Relaxed point defects in Ga11O15N (P1)

Each is one defect in a periodic cell, named by the atoms that it adds and removes. Nearby atoms may have rearranged, and its site needn't be the most stable one. Unless it was free, the lattice is the bulk crystal's, which may come from another functional.

One interstitial Ga atom (Ga45N4O60, charge +1), loosely relaxed in r2SCAN:
109
Lattice="-5.5862 -5.8649 8.1673 -5.5415 5.9113 8.1714 -11.5974 0.0025 -0.0103" pbc="T T T"
O -11.666 0.087 2.037
O -5.87 0.084 2.07
Ga -7.276 1.516 2.142
O -8.755 0.174 2.248
Ga -13.051 1.542 2.171
Ga -10.225 1.541 2.178
Ga -4.429 1.516 2.16
O -2.96 0.243 2.349
Ga -11.646 -1.516 3.063
Ga -5.847 -1.523 3.085
O -10.085 -1.436 4.065
O -4.269 -1.437 4.066
O -7.397 1.475 4.146
O -13.168 -1.451 4.227
O -7.38 -1.453 4.229
O -13.173 1.495 4.152
O -10.081 1.506 4.191
O -4.29 1.477 4.154
Ga -8.852 -2.866 4.306
Ga -3.022 -2.885 4.335
Ga -8.835 -0.022 4.299
Ga -3.002 -0.013 4.33
Ga -8.717 3.007 4.33
Ga -2.974 2.974 4.325
Ga -5.844 1.313 5.205
Ga -11.655 1.506 5.287
O -14.349 -2.881 6.183
O -8.56 -2.857 6.176
Ga -12.978 -1.456 6.235
O -8.558 -0.07 6.162
O -14.348 -0.042 6.177
O -8.58 2.906 6.221
O -14.3 3.012 6.175
Ga -12.95 4.431 6.234
O -11.628 -2.884 6.335
Ga -7.204 -1.457 6.263
O -5.829 -0.104 6.316
O -11.617 -0.032 6.282
O -5.441 2.717 6.264
O -11.603 3.007 6.336
O -5.841 -2.815 6.379
Ga -14.334 -4.422 7.179
Ga -8.51 -4.321 7.245
Ga -14.305 1.481 7.189
Ga -8.497 1.37 7.253
Ga -8.515 4.43 7.257
O -6.588 4.454 7.518
Ga -11.47 -5.86 8.159
Ga -11.345 -2.871 8.216
O -12.816 -1.418 8.24
Ga -17.143 0.001 8.181
Ga -11.358 0.005 8.152
Ga -17.099 3.014 8.204
Ga -11.436 2.998 8.248
O -12.849 4.467 8.244
O -15.822 -4.379 8.33
O -12.844 -4.445 8.331
O -10.055 -4.425 8.302
O -7.006 -4.443 8.345
Ga -17.137 -2.847 8.266
O -7.029 -1.418 8.27
O -15.801 1.444 8.335
O -12.809 1.444 8.339
O -6.985 1.428 8.347
O -10.037 1.461 8.317
O -15.814 4.493 8.327
O -10.196 4.474 8.28
O -15.867 -1.401 8.371
O -10.078 -1.408 8.374
Ga -14.334 -1.404 9.349
Ga -8.537 -1.413 9.361
Ga -14.337 4.481 9.367
Ga -8.475 4.467 9.591
N -11.434 -3.078 10.166
N -17.222 -3.031 10.232
O -11.423 0.13 10.223
N -11.428 2.842 10.21
N -17.231 2.863 10.164
O -17.203 0.11 10.281
Ga -18.618 1.544 10.338
Ga -15.806 1.555 10.343
Ga -12.849 1.562 10.325
Ga -10.002 1.555 10.336
O -14.292 -2.971 10.44
O -8.54 -2.962 10.45
O -8.533 0.144 10.45
O -14.282 0.17 10.442
O -14.316 2.885 10.414
O -8.522 2.802 10.536
Ga -11.389 -1.502 11.091
Ga -17.151 -1.497 11.304
O -15.545 -1.42 12.304
O -18.735 1.492 12.314
O -12.967 1.52 12.325
O -9.855 1.528 12.325
O -18.751 -1.432 12.388
O -9.958 -1.427 12.391
O -15.651 1.512 12.353
O -12.747 -1.428 12.474
Ga -14.304 0.012 12.488
Ga -8.549 0.031 12.481
Ga -11.409 1.722 13.376
Ga -17.224 1.521 13.451
Ga -11.362 -1.429 13.876
O -19.883 -0.026 14.325
O -17.179 -0.013 14.439
O -14.164 0.076 14.37
O -11.009 0.294 14.389
Ga -22.684 0.064 16.302

O in place of one N atom (Ga44N3O61, charge +1), loosely relaxed in r2SCAN:
108
Lattice="-5.5862 -5.8649 8.1673 -5.5415 5.9113 8.1714 -11.5974 0.0025 -0.0103" pbc="T T T"
O -11.637 0.103 2.066
O -5.837 0.158 2.085
Ga -13.04 1.536 2.145
O -8.747 0.169 2.229
O -2.925 0.161 2.236
Ga -10.222 1.537 2.152
Ga -7.288 1.501 2.154
Ga -4.376 1.493 2.156
Ga -11.615 -1.513 3.079
Ga -5.819 -1.506 3.091
O -10.051 -1.431 4.074
O -4.252 -1.425 4.073
O -13.197 1.497 4.127
O -7.376 1.509 4.109
O -13.161 -1.441 4.211
O -7.362 -1.437 4.22
O -10.095 1.507 4.179
O -4.31 1.516 4.153
Ga -8.825 -2.87 4.311
Ga -3.021 -2.87 4.311
Ga -8.815 -0.008 4.31
Ga -3.001 -0.009 4.312
Ga -8.804 3.015 4.317
Ga -2.98 3.012 4.321
Ga -11.67 1.514 5.283
Ga -5.868 1.511 5.289
O -14.327 -2.866 6.172
O -8.544 -2.869 6.183
Ga -12.973 -1.438 6.215
Ga -7.17 -1.446 6.236
O -14.329 -0.025 6.163
O -8.532 -0.029 6.167
O -14.308 3.019 6.177
O -8.506 3.014 6.177
Ga -12.948 4.446 6.236
Ga -7.15 4.441 6.248
O -11.621 -2.868 6.282
O -5.828 -2.874 6.342
O -11.61 -0.024 6.28
O -5.811 -0.024 6.277
O -11.6 3.019 6.343
O -5.799 3.016 6.338
Ga -14.283 -4.389 7.19
Ga -8.488 -4.401 7.192
Ga -14.272 1.489 7.192
Ga -8.468 1.484 7.195
Ga -11.344 -2.858 8.149
Ga -17.144 0.019 8.149
Ga -17.117 5.906 8.149
Ga -17.135 -2.849 8.229
O -12.792 -1.444 8.249
O -7.023 -1.41 8.24
Ga -11.351 0.023 8.157
Ga -17.114 3.037 8.231
Ga -11.314 3.039 8.239
O -12.789 4.505 8.245
O -6.993 4.478 8.24
O -15.823 -4.403 8.284
O -10.055 -4.365 8.321
O -7.01 -4.442 8.343
O -15.865 -1.393 8.337
O -12.785 1.445 8.34
O -6.985 1.447 8.34
O -15.813 1.482 8.281
O -10.014 1.474 8.289
O -15.845 4.494 8.332
O -12.766 -4.372 8.363
O -10.114 -1.429 8.411
O -10.05 4.509 8.363
Ga -14.341 -1.391 9.333
Ga -8.536 -1.398 9.343
Ga -14.325 4.484 9.336
Ga -8.507 4.48 9.343
N -17.218 -3.03 10.193
O -11.415 -3.017 10.243
O -17.206 0.124 10.235
O -11.414 0.122 10.243
N -17.198 2.855 10.193
N -11.399 2.862 10.199
Ga -18.614 1.564 10.308
Ga -15.783 1.561 10.316
Ga -12.823 1.576 10.318
Ga -9.979 1.569 10.325
O -14.275 -2.988 10.388
O -8.547 -3.001 10.39
O -14.3 0.197 10.399
O -8.512 0.192 10.405
O -14.293 2.905 10.394
O -8.493 2.899 10.397
Ga -17.178 -1.484 11.249
Ga -11.381 -1.421 11.301
O -15.605 -1.408 12.235
O -9.81 -1.422 12.234
O -18.766 1.516 12.287
O -15.661 1.526 12.341
O -12.961 1.517 12.3
O -18.723 -1.419 12.387
O -12.917 -1.432 12.384
O -9.864 1.524 12.351
Ga -14.373 0.027 12.472
Ga -8.564 0.023 12.48
Ga -17.239 1.528 13.415
Ga -11.437 1.539 13.452
O -19.885 0.005 14.337
O -14.103 -0.006 14.339
O -11.38 0.002 14.445
O -17.179 0.019 14.451
Ga -16.906 0.041 16.319

O in place of one Ga atom (Ga43N4O61, charge +1), loosely relaxed in r2SCAN:
108
Lattice="-5.5862 -5.8649 8.1673 -5.5415 5.9113 8.1714 -11.5974 0.0025 -0.0103" pbc="T T T"
O -11.621 0.101 2.076
O -5.825 0.244 2.106
Ga -7.377 1.406 2.147
Ga -4.269 1.39 2.145
O -8.773 0.132 2.221
O -2.873 0.116 2.226
Ga -13.01 1.529 2.157
Ga -10.231 1.547 2.166
Ga -11.614 -1.527 3.08
Ga -5.821 -1.497 3.117
O -10.05 -1.435 4.077
O -4.246 -1.407 4.075
O -13.185 1.499 4.136
O -7.358 1.519 4.08
O -4.305 1.509 4.125
O -13.167 -1.427 4.212
O -7.366 -1.417 4.225
O -10.086 1.51 4.188
Ga -8.817 -2.88 4.309
Ga -3.024 -2.872 4.3
Ga -8.832 -0.013 4.34
Ga -2.987 -0.008 4.324
Ga -2.956 3.014 4.351
Ga -8.83 3.061 4.376
Ga -11.659 1.528 5.316
Ga -5.867 1.522 5.283
O -11.625 -2.858 6.143
O -14.32 -2.847 6.167
O -8.575 -2.841 6.198
Ga -12.988 -1.406 6.207
Ga -7.164 -1.448 6.237
O -14.337 -0.01 6.169
O -8.529 -0.038 6.182
O -14.28 3.025 6.202
O -8.528 2.994 6.236
Ga -7.145 4.444 6.208
Ga -12.936 4.463 6.24
O -5.843 -2.894 6.342
O -11.607 -0.017 6.313
O -5.807 -0.023 6.274
O -5.799 3.004 6.344
O -11.583 3.047 6.352
Ga -14.277 -4.358 7.196
Ga -8.442 -4.371 7.196
Ga -14.281 1.501 7.208
Ga -8.464 1.473 7.216
Ga -11.295 -2.862 7.933
Ga -11.343 -5.85 8.143
Ga -17.106 5.897 8.149
Ga -17.122 -2.851 8.224
O -12.766 -1.482 8.235
O -7.026 -1.418 8.242
Ga -17.135 0.013 8.151
Ga -11.373 0.044 8.215
Ga -17.124 3.026 8.229
Ga -11.309 3.045 8.247
O -6.972 4.471 8.23
O -15.802 -4.404 8.299
O -15.847 -1.4 8.344
O -6.975 1.433 8.342
O -15.82 1.479 8.28
O -12.804 1.496 8.327
O -10.008 1.496 8.274
O -15.844 4.481 8.332
O -12.774 4.559 8.256
O -6.994 -4.437 8.367
O -12.706 -4.283 8.391
O -10.054 -4.312 8.359
O -10.143 -1.482 8.449
O -10.052 4.541 8.394
Ga -14.309 -1.39 9.347
Ga -14.323 4.439 9.321
Ga -8.48 4.432 9.314
Ga -8.538 -1.402 9.36
O -11.397 0.247 10.141
N -17.218 -3.023 10.19
O -17.208 0.122 10.222
N -17.199 2.844 10.198
N -11.405 2.912 10.202
Ga -15.775 1.547 10.307
Ga -7.021 1.543 10.305
Ga -12.801 1.559 10.329
Ga -10.005 1.556 10.323
O -14.245 -3.007 10.377
O -8.568 -3.023 10.388
O -14.301 0.195 10.386
O -8.512 0.178 10.397
O -14.291 2.894 10.398
O -8.496 2.883 10.396
N -11.316 -2.643 10.509
O -11.304 -1.711 11.183
Ga -17.191 -1.475 11.24
O -15.676 -1.399 12.257
O -18.782 1.506 12.27
O -15.647 1.512 12.323
O -12.972 1.54 12.314
O -18.69 -1.413 12.408
O -9.73 -1.439 12.383
O -9.856 1.539 12.354
O -13.098 -1.422 12.497
Ga -14.368 0 12.501
Ga -8.578 0.018 12.487
Ga -17.236 1.492 13.339
Ga -11.434 1.509 13.431
O -19.854 0.037 14.358
O -14.141 0.029 14.4
O -11.385 0.009 14.465
O -17.175 0.056 14.466

O in place of one Ga atom (Ga43N4O61, charge -1), loosely relaxed in r2SCAN:
108
Lattice="-5.5862 -5.8649 8.1673 -5.5415 5.9113 8.1714 -11.5974 0.0025 -0.0103" pbc="T T T"
Ga -5.869 0.003 0.082
O -5.676 0.018 2.034
O -11.643 0.096 2.038
Ga -4.4 1.4 2.135
Ga -13.024 1.517 2.143
O -8.828 0.131 2.233
O -2.888 0.139 2.236
Ga -11.59 -1.501 3.061
Ga -5.801 -1.497 3.073
O -10.051 -1.421 4.089
O -4.237 -1.446 4.098
O -13.176 1.48 4.132
O -7.34 -1.467 4.215
O -13.147 -1.44 4.196
Ga -8.737 0.023 4.19
O -10.094 1.508 4.169
O -4.284 1.498 4.19
Ga -8.768 3.011 4.238
Ga -8.835 -2.853 4.312
Ga -3.004 -2.874 4.304
Ga -2.992 -0.018 4.309
O -7.405 1.503 4.306
Ga -2.959 2.998 4.306
Ga -11.626 1.486 5.266
Ga -5.851 1.507 5.31
O -8.568 -0.061 6.134
O -14.303 -2.868 6.154
O -8.555 -2.867 6.186
O -11.581 -2.842 6.174
Ga -12.964 -1.436 6.193
Ga -7.188 -1.438 6.219
O -14.315 -0.022 6.163
O -14.306 3.02 6.166
O -8.545 3.035 6.171
Ga -12.923 4.439 6.238
O -5.844 -2.871 6.34
O -11.604 -0.038 6.3
O -5.813 -0.036 6.285
O -11.618 2.976 6.347
O -5.799 3.027 6.345
Ga -7.186 4.434 6.259
Ga -8.481 1.472 7.134
Ga -14.238 -4.385 7.209
Ga -8.488 -4.397 7.194
Ga -14.26 1.499 7.186
Ga -11.382 -2.951 8.028
O -15.825 -4.395 8.237
O -12.698 -4.334 8.227
Ga -17.134 -2.849 8.226
O -12.796 -1.466 8.239
O -7.057 -1.412 8.234
Ga -11.367 -0.012 8.182
Ga -5.564 0.018 8.155
Ga -17.109 3.048 8.224
Ga -11.302 3.035 8.229
O -12.809 4.464 8.239
O -6.999 4.477 8.237
O -10.038 -4.365 8.296
O -7.009 -4.446 8.332
O -15.886 -1.373 8.274
O -12.791 1.42 8.349
O -10.013 1.433 8.28
O -7 1.444 8.318
O -15.814 1.485 8.266
O -15.843 4.49 8.31
O -10.042 4.49 8.287
O -10.189 -1.522 8.503
Ga -14.371 -1.376 9.306
Ga -8.537 4.481 9.315
Ga -8.549 -1.436 9.359
Ga -14.331 4.536 9.357
N -17.238 -3.049 10.172
O -17.199 0.112 10.222
N -17.198 2.851 10.181
N -11.386 2.855 10.189
Ga -15.708 -4.311 10.272
O -11.413 0.154 10.266
Ga -15.777 1.567 10.307
Ga -12.829 1.601 10.322
Ga -9.974 1.567 10.316
Ga -7.015 1.552 10.293
O -8.554 -3.026 10.409
O -14.559 -2.788 10.428
O -14.308 0.216 10.393
O -8.512 0.18 10.394
O -14.3 2.912 10.39
O -8.492 2.894 10.385
N -11.38 -3.045 10.504
O -12.479 -3.597 10.667
Ga -17.128 -1.52 11.246
Ga -11.346 -1.319 11.399
O -15.646 -1.377 12.345
O -9.759 -1.39 12.292
O -18.752 1.505 12.265
O -15.658 1.529 12.333
O -12.959 1.527 12.301
O -18.697 -1.43 12.382
O -12.922 -1.381 12.412
O -9.853 1.521 12.353
Ga -14.384 0.025 12.479
Ga -8.522 0.029 12.49
Ga -17.232 1.48 13.419
Ga -11.434 1.543 13.456
O -19.855 0.011 14.336
O -14.095 0.013 14.341
O -11.385 -0.001 14.438
O -17.152 -0.008 14.473
Ga -22.694 0.044 16.313

O in place of one Ga atom (Ga43N4O61, charge -3), loosely relaxed in r2SCAN:
108
Lattice="-5.5862 -5.8649 8.1673 -5.5415 5.9113 8.1714 -11.5974 0.0025 -0.0103" pbc="T T T"
O -5.859 -0.009 2.032
O -11.658 0.117 2.071
Ga -7.312 1.417 2.081
Ga -4.397 1.427 2.138
O -8.778 0.134 2.213
O -2.919 0.153 2.228
Ga -10.246 1.555 2.155
Ga -11.607 -1.504 3.064
Ga -5.813 -1.524 3.127
O -10.038 -1.437 4.064
O -4.226 -1.399 4.09
O -13.174 1.494 4.128
O -7.406 1.466 4.083
O -13.13 -1.414 4.237
O -7.353 -1.435 4.237
O -10.087 1.502 4.169
O -4.298 1.488 4.189
Ga -8.774 -2.869 4.301
Ga -2.987 -2.827 4.317
Ga -8.797 -0.001 4.317
Ga -2.984 0.029 4.318
Ga -8.749 3.06 4.297
Ga -3.019 3.05 4.319
Ga -5.888 1.594 5.22
Ga -11.649 1.523 5.263
O -14.304 -2.851 6.178
O -8.549 -2.839 6.171
O -14.31 -0.015 6.167
O -8.556 -0.049 6.169
O -5.805 0.057 6.217
O -14.292 3.02 6.173
O -8.486 2.959 6.191
Ga -12.921 4.442 6.199
Ga -7.137 4.46 6.183
O -11.597 -2.862 6.306
O -5.803 -2.902 6.297
Ga -12.958 -1.423 6.258
Ga -7.162 -1.43 6.298
O -11.591 -0.005 6.284
O -11.591 3.011 6.331
O -5.768 3.05 6.328
Ga -14.324 -4.39 7.182
Ga -8.461 -4.346 7.197
Ga -8.447 1.446 7.208
Ga -14.259 1.498 7.193
Ga -17.121 -0.003 8.11
Ga -5.591 -5.849 8.175
O -10.019 -4.466 8.22
Ga -11.257 -2.858 8.159
Ga -17.138 -2.783 8.217
O -12.79 -1.403 8.225
O -6.827 -1.382 8.152
Ga -11.302 0.041 8.174
Ga -17.129 3.038 8.212
Ga -11.321 3.031 8.237
O -12.795 4.448 8.2
O -6.983 4.49 8.225
O -12.851 -4.565 8.273
O -15.848 -4.391 8.28
O -15.801 1.497 8.271
O -12.78 1.478 8.33
O -9.993 1.546 8.251
O -6.954 1.486 8.328
O -15.853 4.505 8.342
O -10.036 4.477 8.315
O -7.009 -4.423 8.356
O -15.767 -1.379 8.367
O -10.093 -1.395 8.483
Ga -14.309 4.464 9.31
Ga -8.503 4.508 9.3
Ga -14.249 -1.398 9.399
N -11.455 -3.31 10.001
N -17.223 -3.02 10.182
O -17.182 0.156 10.232
O -11.264 0.265 10.151
N -17.186 2.858 10.187
N -11.399 2.895 10.205
Ga -7.097 -4.215 10.306
Ga -12.75 1.514 10.339
Ga -7.016 1.538 10.289
Ga -15.762 1.558 10.308
Ga -9.944 1.661 10.322
O -14.309 -3.024 10.377
Ga -9.918 -1.272 10.39
O -14.275 0.223 10.4
O -14.272 2.9 10.385
O -8.448 2.974 10.401
O -8.644 -3.02 10.502
O -8.547 0.316 10.482
O -11.446 -2.247 10.893
Ga -17.201 -1.469 11.201
O -15.665 -1.41 12.215
O -9.642 -1.275 12.291
O -15.631 1.537 12.344
O -12.938 1.544 12.302
O -18.696 1.582 12.3
O -18.647 -1.403 12.402
O -9.818 1.616 12.388
O -13.106 -1.37 12.51
Ga -14.38 -0.004 12.516
Ga -20.06 0.113 12.479
Ga -17.188 1.534 13.44
Ga -11.403 1.504 13.425
O -19.844 0.018 14.337
O -17.132 -0.013 14.407
O -14.106 0.045 14.393
O -11.358 0.016 14.473
Ga -16.897 0.022 16.29

O in place of one Ga atom (Ga43N4O61, charge -2, atomic moments summing to 0.8 μB), loosely relaxed in r2SCAN:
108
Lattice="-5.5862 -5.8649 8.1673 -5.5415 5.9113 8.1714 -11.5974 0.0025 -0.0103" pbc="T T T"
O -11.657 0.114 2.065
O -5.837 0.063 2.063
Ga -7.342 1.411 2.124
Ga -4.37 1.395 2.129
O -8.78 0.13 2.212
O -2.901 0.14 2.225
Ga -10.257 1.551 2.154
Ga -11.607 -1.505 3.062
Ga -5.814 -1.516 3.134
O -10.04 -1.441 4.064
O -4.224 -1.401 4.084
O -13.186 1.507 4.122
O -7.411 1.469 4.095
O -13.132 -1.412 4.232
O -7.357 -1.431 4.235
O -10.097 1.5 4.173
O -4.315 1.492 4.157
Ga -8.775 -2.875 4.297
Ga -2.985 -2.832 4.317
Ga -8.812 -0.008 4.33
Ga -2.984 0.023 4.317
Ga -2.998 3.036 4.327
Ga -8.79 3.056 4.321
Ga -5.891 1.567 5.239
Ga -11.661 1.528 5.27
O -14.298 -2.846 6.178
O -8.558 -2.847 6.171
Ga -12.958 -1.418 6.248
O -14.308 -0.008 6.163
O -8.557 -0.049 6.177
O -5.798 0.035 6.219
O -14.291 3.023 6.181
O -8.498 2.969 6.203
Ga -12.919 4.447 6.207
Ga -7.138 4.455 6.169
O -11.595 -2.858 6.283
O -5.811 -2.906 6.294
Ga -7.169 -1.436 6.303
O -11.593 -0.004 6.285
O -11.592 3.019 6.34
O -5.77 3.043 6.316
Ga -14.302 -4.371 7.2
Ga -8.463 -4.353 7.196
Ga -8.45 1.449 7.212
Ga -14.264 1.498 7.2
Ga -11.262 -2.852 8.123
Ga -5.535 -0.012 8.124
Ga -5.582 -5.856 8.16
Ga -17.145 -2.787 8.211
O -12.782 -1.422 8.233
O -6.843 -1.389 8.159
Ga -11.31 0.05 8.171
Ga -17.13 3.034 8.207
Ga -11.318 3.037 8.243
O -12.79 4.481 8.218
O -6.979 4.484 8.213
O -12.799 -4.474 8.309
O -15.838 -4.393 8.281
O -10.03 -4.432 8.274
O -7.009 -4.435 8.348
O -15.807 1.491 8.269
O -12.78 1.476 8.334
O -9.995 1.545 8.262
O -6.954 1.483 8.327
O -15.851 4.499 8.332
O -10.045 4.498 8.341
O -15.777 -1.385 8.351
O -10.096 -1.407 8.464
Ga -14.321 4.45 9.316
Ga -8.489 4.492 9.296
Ga -14.275 -1.402 9.383
N -11.511 -3.222 10.055
N -17.231 -3.02 10.181
O -17.183 0.154 10.23
O -11.256 0.23 10.153
N -17.183 2.861 10.183
N -11.405 2.899 10.209
Ga -7.087 -4.235 10.295
Ga -9.758 -1.237 10.316
Ga -12.752 1.506 10.338
Ga -7.008 1.545 10.288
Ga -15.762 1.555 10.303
Ga -9.951 1.663 10.329
O -14.317 -3.025 10.378
O -14.276 0.211 10.392
O -14.27 2.89 10.384
O -8.45 2.962 10.4
O -8.672 -3.033 10.468
O -8.534 0.315 10.477
O -11.36 -2.26 10.924
Ga -17.206 -1.467 11.2
O -15.679 -1.406 12.228
O -9.632 -1.302 12.239
O -15.63 1.531 12.335
O -12.94 1.534 12.298
O -18.704 1.575 12.295
O -18.655 -1.401 12.405
O -9.818 1.605 12.385
O -13.11 -1.395 12.48
Ga -14.378 -0.008 12.505
Ga -20.07 0.111 12.504
Ga -17.188 1.536 13.417
Ga -11.408 1.503 13.423
O -19.84 0.028 14.359
O -17.141 0.01 14.422
O -14.115 0.039 14.389
O -11.358 0.005 14.457
Ga -16.902 0.03 16.292

N in place of one O atom (Ga44N5O59, charge -1), loosely relaxed in r2SCAN:
108
Lattice="-5.5862 -5.8649 8.1673 -5.5415 5.9113 8.1714 -11.5974 0.0025 -0.0103" pbc="T T T"
Ga -11.58 0.003 -0.001
O -11.669 0.091 2.05
O -5.833 0.101 2.063
Ga -13.05 1.547 2.145
O -8.71 0.162 2.196
O -2.948 0.176 2.227
Ga -7.265 1.544 2.161
Ga -4.423 1.538 2.153
Ga -10.231 1.553 2.239
Ga -11.613 -1.505 3.081
Ga -5.827 -1.502 3.087
O -10.053 -1.456 4.074
O -4.25 -1.429 4.073
O -13.219 1.501 4.124
O -7.344 1.495 4.128
O -13.162 -1.443 4.216
O -7.365 -1.433 4.225
N -10.086 1.51 4.165
O -4.298 1.507 4.177
Ga -8.81 -2.86 4.306
Ga -3.019 -2.869 4.314
Ga -8.869 0.043 4.329
Ga -3.003 0.004 4.304
Ga -8.867 2.981 4.345
Ga -2.996 3.012 4.313
Ga -11.611 1.514 5.232
Ga -5.867 1.515 5.279
O -14.33 -2.878 6.173
O -8.523 -2.877 6.175
Ga -12.973 -1.439 6.233
Ga -7.165 -1.438 6.229
O -14.352 -0.036 6.161
O -8.516 -0.046 6.195
O -14.332 3.023 6.175
O -8.492 3.033 6.214
Ga -12.951 4.436 6.237
Ga -7.143 4.439 6.235
O -11.623 -2.873 6.332
O -5.816 -2.871 6.34
O -11.651 -0.01 6.288
O -5.799 -0.018 6.282
O -5.787 3.016 6.345
O -11.638 3.004 6.356
Ga -14.301 -4.404 7.204
Ga -8.494 -4.404 7.19
Ga -14.26 1.485 7.176
Ga -8.469 1.483 7.19
Ga -11.352 0.02 8.149
Ga -11.347 -2.852 8.235
Ga -17.131 -2.848 8.234
O -12.816 -1.407 8.232
O -7.017 -1.401 8.233
Ga -17.143 0.023 8.151
Ga -17.11 3.04 8.233
Ga -11.322 3.036 8.234
O -12.793 4.482 8.235
O -6.992 4.479 8.242
Ga -11.331 5.907 8.159
O -15.839 -4.401 8.296
O -12.799 -4.433 8.328
O -10.038 -4.406 8.276
O -7.015 -4.439 8.336
O -15.866 -1.383 8.332
O -10.074 -1.392 8.342
O -12.793 1.447 8.347
O -15.806 1.485 8.281
O -10.014 1.481 8.289
O -6.982 1.451 8.345
O -15.846 4.496 8.339
O -10.05 4.496 8.343
Ga -14.338 -1.394 9.334
Ga -8.54 -1.394 9.331
Ga -14.315 4.501 9.339
Ga -8.518 4.495 9.336
N -17.241 -3.013 10.171
N -11.42 -3.035 10.191
O -17.204 0.13 10.236
O -11.406 0.121 10.245
N -17.195 2.858 10.195
N -11.397 2.858 10.201
Ga -18.61 1.568 10.312
Ga -15.778 1.566 10.32
Ga -12.813 1.566 10.317
Ga -9.984 1.561 10.323
O -14.295 -2.963 10.357
O -8.521 -2.981 10.386
O -14.301 0.206 10.398
O -8.505 0.2 10.405
O -14.286 2.903 10.389
O -8.491 2.904 10.396
Ga -17.177 -1.489 11.249
Ga -11.394 -1.5 11.26
O -15.621 -1.372 12.243
O -9.816 -1.408 12.244
O -18.756 1.519 12.294
O -15.653 1.532 12.349
O -12.953 1.519 12.299
O -18.726 -1.417 12.388
O -12.931 -1.429 12.398
O -9.861 1.529 12.354
Ga -14.36 0.016 12.47
Ga -8.569 0.018 12.479
Ga -17.229 1.537 13.444
Ga -11.435 1.535 13.456
O -19.893 -0.001 14.332
O -14.088 -0.003 14.333
O -17.177 0.004 14.442
O -11.371 0.005 14.457

N in place of one Ga atom (Ga43N5O60, charge +2), loosely relaxed in r2SCAN:
108
Lattice="-5.5862 -5.8649 8.1673 -5.5415 5.9113 8.1714 -11.5974 0.0025 -0.0103" pbc="T T T"
O -11.638 0.095 2.065
O -5.837 0.239 2.091
Ga -13.033 1.521 2.148
O -8.744 0.178 2.231
O -2.928 0.171 2.234
Ga -10.234 1.516 2.161
Ga -7.311 1.537 2.189
Ga -4.35 1.518 2.169
Ga -11.623 -1.514 3.092
Ga -5.831 -1.465 3.096
O -10.05 -1.427 4.066
O -4.27 -1.403 4.084
O -13.187 1.487 4.135
O -7.405 1.47 4.15
O -13.173 -1.416 4.214
O -7.363 -1.433 4.239
O -10.124 1.481 4.201
O -4.297 1.488 4.188
Ga -8.805 -2.852 4.293
Ga -3.04 -2.831 4.3
Ga -8.818 -0.022 4.331
Ga -3.004 -0.012 4.317
Ga -8.869 2.946 4.314
Ga -2.954 2.945 4.307
Ga -11.687 1.508 5.325
Ga -5.872 1.456 5.317
O -14.367 3.064 6.149
O -8.443 3.051 6.118
O -14.327 -2.851 6.165
O -8.568 -2.89 6.18
O -11.623 -2.811 6.187
Ga -13.001 -1.395 6.229
O -14.347 0.001 6.169
O -8.534 -0.032 6.188
Ga -7.182 -1.467 6.259
O -5.807 -0.066 6.304
O -11.618 -0.012 6.333
O -11.631 3.067 6.312
Ga -7.067 4.421 6.272
Ga -12.99 4.473 6.255
O -5.852 -2.912 6.355
O -5.771 2.976 6.353
Ga -14.282 -4.352 7.206
Ga -8.466 -4.427 7.174
Ga -14.307 1.523 7.186
Ga -8.467 1.504 7.183
Ga -11.305 -2.816 7.989
Ga -11.382 -5.834 8.162
Ga -17.129 -2.847 8.236
Ga -17.146 0.002 8.172
Ga -11.368 0.049 8.231
O -10.005 1.549 8.24
Ga -17.107 3.036 8.247
Ga -11.323 3.076 8.227
O -6.993 4.472 8.243
O -12.81 4.57 8.235
Ga -17.106 5.903 8.163
O -7.016 -4.46 8.348
O -15.814 -4.4 8.299
O -10.061 -4.313 8.327
O -12.792 -1.469 8.251
O -7.034 -1.423 8.266
O -6.995 1.438 8.34
O -15.83 1.476 8.292
O -12.826 1.531 8.301
O -15.837 4.492 8.333
O -10.049 4.565 8.328
O -12.724 -4.271 8.388
O -10.119 -1.452 8.416
O -15.855 -1.399 8.381
Ga -8.523 4.484 9.338
Ga -14.308 -1.385 9.367
Ga -8.559 -1.393 9.364
Ga -14.327 4.482 9.354
O -11.408 0.252 10.134
N -17.223 -3.037 10.211
N -17.205 2.865 10.193
N -11.413 2.946 10.183
O -17.222 0.134 10.263
Ga -15.784 1.582 10.301
Ga -12.786 1.575 10.3
Ga -10.04 1.572 10.313
Ga -7.035 1.589 10.29
O -14.302 -2.986 10.438
O -8.535 -2.986 10.439
O -14.307 0.198 10.432
O -14.295 2.903 10.401
O -8.514 2.905 10.396
O -8.532 0.173 10.46
N -11.411 -2.903 10.649
Ga -17.181 -1.48 11.241
N -11.354 -2.07 11.584
O -10.247 -1.629 12.105
O -12.458 -1.628 12.195
O -15.558 -1.399 12.239
O -12.969 1.509 12.298
O -18.748 1.578 12.264
O -15.683 1.564 12.334
O -18.831 -1.391 12.366
Ga -14.448 0.122 12.45
O -9.856 1.524 12.358
Ga -20.059 0.171 12.454
Ga -11.437 1.505 13.437
Ga -17.248 1.561 13.393
O -19.917 0.038 14.316
O -14.023 -0.045 14.259
O -11.342 -0.024 14.451
O -17.213 0.068 14.45
